Relaxed surfaces of Pd13Te2 (P-1)

Miller indices refer to the conventional cell with roughly a = 6.3 Å, b = 6.4 Å, c = 7.0 Å, alpha = 68.1°, beta = 70.0°, gamma = 84.1°. A slab's termination, or an adsorbate's site, needn't be the most stable one. Unless it was free, the lattice is the bulk crystal's, which may come from another functional.

A (010) slab (26 Pd and 4 Te atoms), relaxed in r2SCAN:
30
Lattice="6.2424 0 0 -2.3343 6.5402 0 0 0 25.492" pbc="T T F"
Te 3.975 3.869 7.398
Pd 3.257 1.214 7.634
Pd 0.136 5.024 7.976
Pd -0.477 2.192 8.335
Pd 2.744 5.957 8.579
Pd 1.988 3.219 9.047
Pd 1.312 0.509 9.402
Pd 4.559 4.257 9.92
Pd 3.871 1.445 10.227
Pd 0.884 5.264 10.6
Pd 0.137 2.534 11.031
Pd 3.407 6.273 11.33
Pd 2.703 3.507 11.787
Pd 1.959 0.834 12.136
Te -0.884 4.846 12.627
Te 4.422 1.546 12.865
Pd 1.579 5.558 13.356
Pd 0.835 2.884 13.706
Pd 0.13 0.119 14.162
Pd 3.4 3.858 14.461
Pd 2.653 1.128 14.892
Pd -0.333 4.947 15.265
Pd 5.222 2.135 15.572
Pd 2.225 5.883 16.09
Pd 1.55 3.172 16.445
Pd 0.793 0.435 16.913
Pd 4.015 4.2 17.157
Pd 3.402 1.368 17.516
Pd 0.281 5.178 17.858
Te -0.437 2.523 18.094

A (010) slab with H added as an adsorbate (1 H, 26 Pd and 4 Te atoms), relaxed in r2SCAN with the first 15 atoms held:
31
Lattice="6.2424 0 0 -2.3343 6.5402 0 0 0 25.492" pbc="T T F"
Te 3.975 3.869 6.148
Pd 3.257 1.214 6.384
Pd 0.136 5.024 6.726
Pd -0.477 2.192 7.085
Pd 2.744 5.957 7.329
Pd 1.988 3.219 7.797
Pd 1.312 0.509 8.152
Pd 4.559 4.257 8.67
Pd 3.871 1.445 8.977
Pd 0.884 5.264 9.35
Pd 0.137 2.534 9.781
Pd 3.407 6.273 10.08
Pd 2.703 3.507 10.537
Pd 1.959 0.834 10.886
Te -0.884 4.846 11.377
Te 4.424 1.547 11.624
Pd 1.579 5.553 12.103
Pd 0.832 2.881 12.457
Pd 0.136 0.118 12.914
Pd 3.404 3.858 13.211
Pd 2.667 1.126 13.64
Pd -0.335 4.945 14.026
Pd 5.22 2.127 14.344
Pd 2.229 5.891 14.833
Pd 1.546 3.176 15.181
Pd 0.79 0.44 15.686
Pd 4.003 4.197 15.907
Pd 3.404 1.388 16.299
Pd 0.324 5.144 16.64
H 2.122 0.277 16.909
Te -0.443 2.556 16.864

A (010) slab with H added as an adsorbate (1 H, 26 Pd and 4 Te atoms), relaxed in r2SCAN with the first 15 atoms held:
31
Lattice="6.2424 0 0 -2.3343 6.5402 0 0 0 25.492" pbc="T T F"
Te 3.975 3.869 6.148
Pd 3.257 1.214 6.384
Pd 0.136 5.024 6.726
Pd -0.477 2.192 7.085
Pd 2.744 5.957 7.329
Pd 1.988 3.219 7.797
Pd 1.312 0.509 8.152
Pd 4.559 4.257 8.67
Pd 3.871 1.445 8.977
Pd 0.884 5.264 9.35
Pd 0.137 2.534 9.781
Pd 3.407 6.273 10.08
Pd 2.703 3.507 10.537
Pd 1.959 0.834 10.886
Te -0.884 4.846 11.377
Te 4.423 1.546 11.616
Pd 1.576 5.556 12.111
Pd 0.826 2.882 12.456
Pd 0.137 0.109 12.908
Pd 3.394 3.849 13.215
Pd 2.651 1.123 13.64
Pd -0.341 4.932 14.032
Pd 5.211 2.121 14.326
Pd 2.228 5.892 14.847
Pd 1.524 3.118 15.209
Pd 0.806 0.401 15.663
Pd 4.001 4.175 15.952
H 2.098 4.693 16.165
Pd 3.376 1.337 16.283
Pd 0.286 5.118 16.65
Te -0.483 2.443 16.863

A (010) slab with O2H added as an adsorbate (1 H, 2 O, 26 Pd and 4 Te atoms), relaxed in r2SCAN with the first 15 atoms held:
33
Lattice="6.2424 0 0 -2.3343 6.5402 0 0 0 25.492" pbc="T T F"
Te 3.975 3.869 6.148
Pd 3.257 1.214 6.384
Pd 0.136 5.024 6.726
Pd -0.477 2.192 7.085
Pd 2.744 5.957 7.329
Pd 1.988 3.219 7.797
Pd 1.312 0.509 8.152
Pd 4.559 4.257 8.67
Pd 3.871 1.445 8.977
Pd 0.884 5.264 9.35
Pd 0.137 2.534 9.781
Pd 3.407 6.273 10.08
Pd 2.703 3.507 10.537
Pd 1.959 0.834 10.886
Te -0.884 4.846 11.377
Te 4.424 1.542 11.63
Pd 1.566 5.552 12.109
Pd 0.842 2.87 12.459
Pd 0.144 0.096 12.915
Pd 3.403 3.854 13.205
Pd 2.663 1.117 13.671
Pd -0.319 4.923 14.061
Pd 5.214 2.126 14.326
Pd 2.207 5.867 14.826
Pd 1.55 3.147 15.189
Pd 0.763 0.416 15.652
Pd 4.012 4.165 15.892
Pd 3.394 1.373 16.348
Pd 0.231 5.168 16.686
Te -0.406 2.538 16.851
H 2.916 5.906 17.625
O 1.136 6.523 17.947
O 2.407 6.106 18.442

A (010) slab with O2H added as an adsorbate (1 H, 2 O, 26 Pd and 4 Te atoms), relaxed in r2SCAN with the first 15 atoms held:
33
Lattice="6.2424 0 0 -2.3343 6.5402 0 0 0 25.492" pbc="T T F"
Te 3.975 3.869 6.148
Pd 3.257 1.214 6.384
Pd 0.136 5.024 6.726
Pd -0.477 2.192 7.085
Pd 2.744 5.957 7.329
Pd 1.988 3.219 7.797
Pd 1.312 0.509 8.152
Pd 4.559 4.257 8.67
Pd 3.871 1.445 8.977
Pd 0.884 5.264 9.35
Pd 0.137 2.534 9.781
Pd 3.407 6.273 10.08
Pd 2.703 3.507 10.537
Pd 1.959 0.834 10.886
Te -0.884 4.846 11.377
Te 4.416 1.542 11.629
Pd 1.566 5.549 12.122
Pd 0.829 2.882 12.473
Pd 0.155 0.099 12.904
Pd 3.413 3.841 13.213
Pd 2.655 1.124 13.677
Pd -0.334 4.937 14.092
Pd 5.201 2.106 14.335
Pd 2.246 5.858 14.805
Pd 1.532 3.185 15.21
Pd 0.759 0.424 15.637
Pd 4.027 4.184 15.932
Pd 3.387 1.345 16.325
Pd 0.32 5.284 16.658
Te -0.423 2.509 16.844
O 2.868 0.868 18.487
O 0.21 6.003 18.494
H 1.991 1.268 18.617
